Relaxed structures: P63/mcm Mn5Ge3(0001) on P63mc InN(0001)B

1 cell of Mn5Ge3(0001) on 4 of InN(0001)B, with [2-1-10] along [11-20]; the film is strained by −1.2% and −1.2% in the plane and +1.3% along its normal. The learned potential PET-MAD placed the film on the substrate, for up to three pairs of terminations. DFT then relaxed up to 6 Å on each side of the interface, with the rest of the substrate held and the rest of the film rigid, and the same atoms of each slab alone.

The interface (15 Ge, 32 In, 25 Mn and 32 N atoms), relaxed in r2SCAN+rVV10:
104
Lattice="7.0808 0 0 3.5404 6.1322 0 0 0 50.4" pbc="T T F"
N 1.773 3.069 7.401
In 3.386 2.135 8.553
In 7.241 2.138 8.553
In 8.854 4.931 8.551
N 5.313 1.023 9.029
In 5.312 5.112 9.188
N 1.772 1.009 9.502
N 3.554 4.098 9.503
N 7.07 4.101 9.501
In 5.312 1.023 11.354
In 7.105 4.076 11.65
In 1.77 1.05 11.652
In 3.516 4.074 11.651
N 3.585 2.019 12.239
N 7.036 2.022 12.24
N 8.85 5.161 12.241
N 5.311 5.111 12.262
In 3.54 2.044 14.417
In 7.081 2.044 14.417
In 5.311 5.11 14.417
In 8.851 5.11 14.417
N 1.77 1.022 15.111
N 5.311 1.022 15.111
N 3.54 4.088 15.111
N 7.081 4.088 15.111
In 1.77 1.022 17.279
In 5.311 1.022 17.279
In 3.54 4.088 17.279
In 7.081 4.088 17.279
N 3.54 2.044 17.973
N 7.081 2.044 17.973
N 5.311 5.11 17.973
N 8.851 5.11 17.973
In 3.54 2.044 20.14
In 7.081 2.044 20.14
In 5.311 5.11 20.14
In 8.851 5.11 20.14
N 1.77 1.022 20.834
N 5.311 1.022 20.834
N 3.54 4.088 20.834
N 7.081 4.088 20.834
In 1.77 1.022 23.002
In 5.311 1.022 23.002
In 3.54 4.088 23.002
In 7.081 4.088 23.002
N 3.54 2.044 23.696
N 7.081 2.044 23.696
N 5.311 5.11 23.696
N 8.851 5.11 23.696
In 3.517 2.01 25.844
In 8.868 5.122 25.82
In 7.08 2.022 25.869
In 5.321 5.077 25.902
N 3.525 4.06 26.503
N 7.125 4.069 26.506
N 1.755 0.998 26.616
N 5.306 1.022 26.55
In 7.41 4.156 28.646
In 5.029 1.004 28.73
In 3.357 3.929 28.66
In 1.791 0.943 28.792
N 5.329 4.902 29.106
N 6.827 2.043 29.465
Mn 5.403 3.622 30.487
N 2.028 1.532 30.936
Mn 7.293 1.625 31.31
Ge 7.547 4.131 31.808
Ge 4.744 1.588 31.909
Mn 2.713 3.022 31.939
Ge 4 5.227 31.861
Mn 2.681 0.202 32.12
Mn 9 5.665 33.013
Mn 5.495 3.642 33.139
Ge 6.234 1.575 34.329
Mn 8.167 3.056 34.447
Ge 3.344 4.004 34.361
Ge 6.893 5.285 34.416
Mn 1.087 0.088 34.49
Mn 3.669 1.589 34.463
Mn 5.493 3.609 35.62
Mn 9.049 5.665 35.624
Mn 2.817 0.087 36.889
Ge 4.758 1.567 36.889
Mn 7.335 1.567 36.889
Mn 2.817 3.047 36.889
Ge 7.646 3.988 36.889
Ge 4.105 5.278 36.889
Mn 5.503 3.611 38.15
Mn 9.043 5.655 38.15
Mn 1.108 0.087 39.411
Mn 3.671 1.567 39.411
Ge 6.248 1.567 39.411
Mn 8.189 3.047 39.411
Ge 3.361 3.988 39.411
Ge 6.901 5.278 39.411
Mn 5.503 3.611 40.673
Mn 9.043 5.655 40.673
Mn 2.817 0.087 41.934
Ge 4.758 1.567 41.934
Mn 7.335 1.567 41.934
Mn 2.817 3.047 41.934
Ge 7.646 3.988 41.934
Ge 4.105 5.278 41.934
Mn 5.503 3.611 43.196

The strained slab of P63/mcm Mn5Ge3(0001) alone (15 Ge and 25 Mn atoms), relaxed in r2SCAN+rVV10:
40
Lattice="7.0808 0 0 3.5404 6.1322 0 0 0 25.92" pbc="T T F"
Mn 5.532 3.354 6.488
Ge 4.781 1.271 7.667
Ge 7.711 3.745 7.667
Ge 4.103 5.046 7.669
Mn 7.322 1.331 8.101
Mn 2.885 2.814 8.101
Mn 6.389 5.916 8.101
Mn 9.073 5.399 9.013
Mn 5.532 3.352 9.186
Ge 3.398 3.751 10.45
Mn 3.709 1.315 10.5
Ge 6.256 1.306 10.452
Mn 8.21 2.793 10.498
Ge 6.944 5.003 10.451
Mn 4.679 5.951 10.499
Mn 5.532 3.355 11.721
Mn 9.073 5.398 11.699
Ge 4.788 1.311 12.96
Mn 7.364 1.311 12.96
Mn 2.847 2.791 12.96
Ge 7.675 3.732 12.96
Ge 4.135 5.022 12.96
Mn 6.387 5.963 12.96
Mn 5.533 3.355 14.221
Mn 9.073 5.399 14.221
Mn 3.701 1.311 15.483
Ge 6.277 1.311 15.483
Mn 8.219 2.791 15.483
Ge 3.39 3.732 15.483
Ge 6.931 5.022 15.483
Mn 4.678 5.963 15.483
Mn 5.533 3.355 16.744
Mn 9.073 5.399 16.744
Ge 4.788 1.311 18.006
Mn 7.364 1.311 18.006
Mn 2.847 2.791 18.006
Ge 7.675 3.732 18.006
Ge 4.135 5.022 18.006
Mn 6.387 5.963 18.006
Mn 5.533 3.355 19.267

The interface (15 Ge, 32 In, 25 Mn and 32 N atoms), relaxed in r2SCAN+rVV10:
104
Lattice="7.0808 0 0 3.5404 6.1322 0 0 0 48" pbc="T T F"
N 1.773 3.069 6.763
In 3.386 2.135 7.915
In 7.241 2.138 7.914
In 8.854 4.931 7.913
N 5.313 1.023 8.391
In 5.312 5.112 8.55
N 1.772 1.009 8.864
N 3.554 4.098 8.864
N 7.07 4.101 8.862
In 5.312 1.023 10.715
In 1.77 1.05 11.014
In 3.516 4.074 11.013
In 7.105 4.076 11.012
N 3.585 2.019 11.601
N 7.036 2.022 11.602
N 5.311 5.111 11.624
N 8.85 5.161 11.603
In 3.54 2.044 13.779
In 7.081 2.044 13.779
In 5.311 5.11 13.779
In 8.851 5.11 13.779
N 1.77 1.022 14.473
N 5.311 1.022 14.473
N 3.54 4.088 14.473
N 7.081 4.088 14.473
In 1.77 1.022 16.64
In 5.311 1.022 16.64
In 3.54 4.088 16.64
In 7.081 4.088 16.64
N 3.54 2.044 17.335
N 7.081 2.044 17.335
N 5.311 5.11 17.335
N 8.851 5.11 17.335
In 3.54 2.044 19.502
In 7.081 2.044 19.502
In 5.311 5.11 19.502
In 8.851 5.11 19.502
N 1.77 1.022 20.196
N 5.311 1.022 20.196
N 3.54 4.088 20.196
N 7.081 4.088 20.196
In 1.77 1.022 22.364
In 5.311 1.022 22.364
In 3.54 4.088 22.364
In 7.081 4.088 22.364
N 3.54 2.044 23.058
N 7.081 2.044 23.058
N 5.311 5.11 23.058
N 8.851 5.11 23.058
In 7.065 2.026 25.223
In 3.532 2.056 25.219
In 5.321 5.103 25.231
In 8.86 5.086 25.201
N 1.768 1.022 25.898
N 5.284 0.996 25.891
N 3.552 4.095 25.943
N 7.093 4.071 25.908
In 5.23 0.883 28.043
In 1.763 1.052 28.051
In 7.212 4.092 28.072
In 3.488 4.156 28.131
N 7.011 2 28.662
N 5.369 5.122 28.702
N 3.53 2.074 28.771
Mn 6.612 1.611 30.493
Mn 6.046 5.298 30.486
Mn 3.552 2.139 30.754
Ge 8.467 5.912 31.395
Ge 1.511 1.039 31.929
Ge 5.511 3.346 31.987
Mn 8.229 3.507 32.101
Mn 3.581 4.905 32.141
Mn 6.334 1.296 33.137
Mn 6.423 5.475 33.132
Ge 4.217 1.007 34.42
Ge 7.095 3.413 34.449
Mn 1.96 1.939 34.516
Mn 4.538 3.423 34.546
Mn 9.037 4.915 34.527
Ge 4.23 5.845 34.477
Mn 6.361 1.382 35.697
Mn 6.368 5.463 35.694
Ge 1.423 1.009 36.953
Mn 3.675 1.951 36.953
Ge 5.617 3.431 36.953
Mn 8.193 3.431 36.953
Mn 3.675 4.911 36.953
Ge 8.504 5.852 36.953
Mn 6.362 1.387 38.215
Mn 6.362 5.475 38.215
Ge 4.219 1.009 39.476
Mn 1.967 1.951 39.476
Mn 4.53 3.431 39.476
Ge 7.106 3.431 39.476
Mn 9.047 4.911 39.476
Ge 4.219 5.852 39.476
Mn 6.362 1.387 40.738
Mn 6.362 5.475 40.738
Ge 1.423 1.009 41.999
Mn 3.675 1.951 41.999
Ge 5.617 3.431 41.999
Mn 8.193 3.431 41.999
Mn 3.675 4.911 41.999
Ge 8.504 5.852 41.999

The strained slab of P63/mcm Mn5Ge3(0001) alone (15 Ge and 25 Mn atoms), relaxed in r2SCAN+rVV10:
40
Lattice="7.0808 0 0 3.5404 6.1322 0 0 0 25.6" pbc="T T F"
Mn 6.751 2.028 6.98
Mn 6.749 6.117 6.979
Ge 5.369 0.331 8.131
Ge 1.828 1.68 8.133
Ge 5.97 4.072 8.128
Mn 4.097 2.534 8.596
Mn 8.513 4.072 8.594
Mn 4.097 5.609 8.595
Mn 6.749 2.028 9.628
Mn 6.749 6.115 9.628
Ge 1.076 0.379 10.934
Ge 4.617 1.634 10.934
Ge 7.473 4.073 10.933
Mn 2.348 2.583 10.97
Mn 4.926 4.072 10.975
Mn 9.429 5.561 10.971
Mn 6.749 2.03 12.195
Mn 6.748 6.117 12.195
Ge 5.351 0.363 13.431
Ge 1.81 1.652 13.431
Mn 4.063 2.594 13.431
Ge 6.004 4.074 13.431
Mn 8.58 4.074 13.431
Mn 4.063 5.554 13.431
Mn 6.749 2.03 14.692
Mn 6.749 6.118 14.692
Ge 1.066 0.363 15.954
Ge 4.606 1.652 15.954
Mn 2.354 2.594 15.954
Mn 4.917 4.074 15.954
Ge 7.493 4.074 15.954
Mn 9.435 5.554 15.954
Mn 6.749 2.03 17.215
Mn 6.749 6.118 17.215
Ge 5.351 0.363 18.476
Ge 1.81 1.652 18.476
Mn 4.063 2.594 18.476
Ge 6.004 4.074 18.476
Mn 8.58 4.074 18.476
Mn 4.063 5.554 18.476

The interface (15 Ge, 32 In, 25 Mn and 32 N atoms), relaxed in r2SCAN+rVV10:
104
Lattice="7.0808 0 0 3.5404 6.1322 0 0 0 50.4" pbc="T T F"
N 1.773 3.069 7.54
In 3.386 2.135 8.692
In 7.241 2.138 8.691
In 8.854 4.931 8.69
N 5.313 1.023 9.167
In 5.312 5.112 9.327
N 1.772 1.009 9.641
N 3.554 4.098 9.641
N 7.07 4.101 9.639
In 5.312 1.023 11.492
In 1.77 1.05 11.79
In 3.516 4.074 11.79
In 7.105 4.076 11.788
N 3.585 2.019 12.378
N 7.036 2.022 12.378
N 5.311 5.111 12.401
N 8.85 5.161 12.379
In 3.54 2.044 14.555
In 7.081 2.044 14.555
In 5.311 5.11 14.555
In 8.851 5.11 14.555
N 1.77 1.022 15.25
N 5.311 1.022 15.25
N 3.54 4.088 15.25
N 7.081 4.088 15.25
In 1.77 1.022 17.417
In 5.311 1.022 17.417
In 3.54 4.088 17.417
In 7.081 4.088 17.417
N 3.54 2.044 18.111
N 7.081 2.044 18.111
N 5.311 5.11 18.111
N 8.851 5.11 18.111
In 3.54 2.044 20.279
In 7.081 2.044 20.279
In 5.311 5.11 20.279
In 8.851 5.11 20.279
N 1.77 1.022 20.973
N 5.311 1.022 20.973
N 3.54 4.088 20.973
N 7.081 4.088 20.973
In 1.77 1.022 23.14
In 5.311 1.022 23.14
In 3.54 4.088 23.14
In 7.081 4.088 23.14
N 3.54 2.044 23.834
N 7.081 2.044 23.834
N 5.311 5.11 23.834
N 8.851 5.11 23.834
In 7.146 2.035 25.99
In 3.532 2.069 25.999
In 5.296 5.083 26.004
In 8.829 5.107 25.985
N 5.329 1.048 26.634
N 1.806 1 26.716
N 3.516 4.103 26.716
N 7.059 4.055 26.72
In 5.459 1.27 28.743
In 2.063 0.612 28.861
In 3.04 4.135 28.861
In 7.248 4.383 28.94
N 7.121 0.093 29.502
N 3.601 2.12 29.491
N 6.137 2.452 30.651
Mn 6.899 0.759 31.308
Mn 4.287 2.265 31.302
Ge 8.13 5.902 31.648
Ge 1.799 2.267 31.909
Mn 6.811 3.619 31.943
Ge 4.607 4.735 31.91
Mn 2.573 0.215 32.97
Mn 9.526 4.377 32.969
Ge 3.916 6.014 34.249
Mn 5.199 0.823 34.28
Ge 3.255 2.307 34.25
Ge 7.448 4.717 34.316
Mn 7.763 2.295 34.41
Mn 5.192 3.779 34.412
Mn 2.512 0.273 35.519
Mn 2.527 4.352 35.519
Mn 6.917 0.837 36.787
Ge 1.777 2.317 36.787
Mn 4.353 2.317 36.787
Mn 6.917 3.797 36.787
Ge 4.664 4.739 36.787
Ge 8.205 6.028 36.787
Mn 2.522 0.273 38.048
Mn 2.522 4.361 38.048
Mn 5.208 0.837 39.31
Ge 3.266 2.317 39.31
Mn 7.771 2.317 39.31
Mn 5.208 3.797 39.31
Ge 7.46 4.739 39.31
Ge 3.92 6.028 39.31
Mn 2.522 0.273 40.571
Mn 2.522 4.361 40.571
Mn 6.917 0.837 41.833
Ge 1.777 2.317 41.833
Mn 4.353 2.317 41.833
Mn 6.917 3.797 41.833
Ge 4.664 4.739 41.833
Ge 8.205 6.028 41.833
Mn 2.522 0.273 43.094
Mn 2.522 4.361 43.094

The strained slab of P63/mcm Mn5Ge3(0001) alone (15 Ge and 25 Mn atoms), relaxed in r2SCAN+rVV10:
40
Lattice="7.0808 0 0 3.5404 6.1322 0 0 0 25.6" pbc="T T F"
Ge 1.705 2.172 6.997
Ge 4.584 4.598 6.995
Ge 8.125 5.878 6.999
Mn 6.848 0.676 7.322
Mn 4.255 2.171 7.321
Mn 6.85 3.67 7.321
Mn 2.445 0.127 8.274
Mn 2.445 4.215 8.274
Mn 5.126 0.682 9.715
Ge 3.17 2.171 9.672
Mn 7.704 2.171 9.713
Mn 5.127 3.658 9.71
Ge 7.393 4.61 9.672
Ge 3.853 5.864 9.671
Mn 2.445 0.127 10.913
Mn 2.445 4.216 10.913
Mn 6.839 0.692 12.169
Ge 1.7 2.172 12.169
Mn 4.276 2.172 12.169
Mn 6.839 3.651 12.169
Ge 4.587 4.593 12.169
Ge 8.127 5.883 12.169
Mn 2.445 0.128 13.431
Mn 2.445 4.216 13.431
Mn 5.13 0.692 14.692
Ge 3.189 2.172 14.692
Mn 7.694 2.172 14.692
Mn 5.13 3.651 14.692
Ge 7.383 4.593 14.692
Ge 3.842 5.883 14.692
Mn 2.445 0.128 15.954
Mn 2.445 4.216 15.954
Mn 6.839 0.692 17.215
Ge 1.7 2.172 17.215
Mn 4.276 2.172 17.215
Mn 6.839 3.651 17.215
Ge 4.587 4.593 17.215
Ge 8.127 5.883 17.215
Mn 2.445 0.128 18.476
Mn 2.445 4.216 18.476
